Relaxed structures from a DFT study of one Ag atom on free-standing monolayer h-BN with a single B vacancy, at 2% biaxial tension

They can include metastable forms and reference structures, such as a clean host or a free molecule. Learned potentials proposed many of the starting structures, and made any amorphous part.

A slab (AgB35N36), relaxed in r2SCAN+rVV10:
72
Lattice="15.2964 0 0 -7.6482 13.247 0 0 0 14" pbc="T T F"
B 5.121 0.002 6.237
B 7.647 0.002 6.214
B 10.172 0.002 6.239
N 7.647 1.474 6.227
B 6.375 2.211 6.237
B 8.918 2.211 6.238
N 6.375 3.681 6.239
N 8.919 3.681 6.24
B -0.001 4.439 6.248
B 2.562 4.436 6.238
B 5.102 4.417 6.238
B 7.647 4.416 6.238
B 10.192 4.417 6.239
B 12.732 4.436 6.24
N -2.555 5.899 6.212
N -0.001 5.903 6.209
N 2.552 5.899 6.211
N 5.099 5.887 6.228
N 7.647 5.885 6.241
N 10.195 5.887 6.229
B -1.277 6.63 6.203
B 1.275 6.63 6.203
B 3.824 6.623 6.215
B 6.373 6.619 6.239
B 8.921 6.619 6.239
B 11.469 6.623 6.215
N -3.818 8.087 6.212
N -1.274 8.097 6.195
N 1.271 8.097 6.195
N 3.815 8.087 6.212
B -2.546 8.827 6.203
B -0.001 8.832 6.193
B 2.543 8.827 6.203
B 5.087 8.81 6.24
B 10.207 8.81 6.239
N -2.538 10.296 6.208
N -0.001 10.301 6.195
N 2.535 10.296 6.209
B -3.805 11.028 6.247
B -1.27 11.037 6.202
B 1.267 11.037 6.202
B 3.803 11.028 6.248
N -1.264 12.509 6.21
N 1.262 12.509 6.211
N 5.106 1.475 6.255
N 10.188 1.475 6.256
B 3.831 2.213 6.292
B 11.463 2.213 6.294
N -1.292 3.723 6.268
N 1.289 3.723 6.267
N 3.829 3.686 6.255
N 11.464 3.686 6.257
N 6.37 8.087 6.257
N 8.924 8.087 6.257
B 7.647 8.822 6.294
N -5.07 10.268 6.267
N 5.068 10.268 6.268
N -3.78 12.503 6.266
N 3.777 12.503 6.268
N 2.562 1.48 6.384
N 12.732 1.48 6.386
B -1.301 2.26 6.411
B 1.299 2.26 6.41
N 7.647 10.288 6.386
B -6.342 10.991 6.411
B 6.339 10.991 6.412
B -5.042 13.243 6.41
B 5.04 13.243 6.412
N -0.001 1.704 6.617
N -6.174 12.396 6.617
N 6.171 12.395 6.619
Ag -0.001 0.001 7.807

A slab (AgB35N36), relaxed in r2SCAN+rVV10:
72
Lattice="15.2964 0 0 -7.6482 13.247 0 0 0 14" pbc="T T F"
Ag -0.001 0.003 6.2
N 0.001 1.703 7.394
N -6.173 12.397 7.385
N 6.173 12.396 7.388
N 2.564 1.48 7.62
N 12.734 1.48 7.621
B -1.299 2.261 7.597
B 1.3 2.26 7.596
N 7.649 10.289 7.616
B -6.34 10.993 7.59
B 6.341 10.992 7.592
B -5.041 13.243 7.592
B 5.041 13.244 7.595
N 5.108 1.475 7.748
N 10.189 1.475 7.748
B 3.833 2.213 7.711
B 11.464 2.213 7.712
N -1.29 3.724 7.738
N 1.291 3.724 7.737
N 3.831 3.687 7.747
N 11.466 3.687 7.748
N 6.372 8.087 7.743
N 8.925 8.087 7.743
B 7.649 8.823 7.707
N -5.069 10.269 7.733
N 5.069 10.269 7.733
N -3.778 12.504 7.735
N 3.779 12.504 7.736
B 5.123 0.003 7.763
B 7.649 0.003 7.786
B 10.174 0.003 7.764
N 7.649 1.474 7.775
B 6.377 2.212 7.765
B 8.92 2.212 7.765
N 6.377 3.682 7.763
N 8.921 3.682 7.764
B -2.562 4.436 7.764
B 0.001 4.439 7.754
B 2.563 4.436 7.763
B 5.104 4.418 7.764
B 7.649 4.416 7.765
B 10.194 4.418 7.764
N -2.553 5.9 7.787
N 0.001 5.903 7.789
N 2.554 5.9 7.787
N 5.101 5.887 7.773
N 7.649 5.885 7.761
N 10.197 5.888 7.773
B -3.825 6.623 7.784
B -1.275 6.631 7.794
B 1.277 6.631 7.793
B 3.826 6.623 7.783
B 6.375 6.62 7.762
B 8.922 6.62 7.762
N -3.816 8.087 7.786
N -1.272 8.098 7.798
N 1.273 8.098 7.798
N 3.817 8.087 7.785
B -5.088 8.81 7.76
B -2.544 8.828 7.793
B 0.001 8.832 7.8
B 2.545 8.827 7.792
B 5.089 8.81 7.759
N -2.536 10.297 7.788
N 0.001 10.301 7.799
N 2.537 10.296 7.788
B -3.804 11.028 7.752
B -1.268 11.038 7.794
B 1.269 11.038 7.794
B 3.804 11.028 7.752
N -1.262 12.509 7.788
N 1.263 12.509 7.788
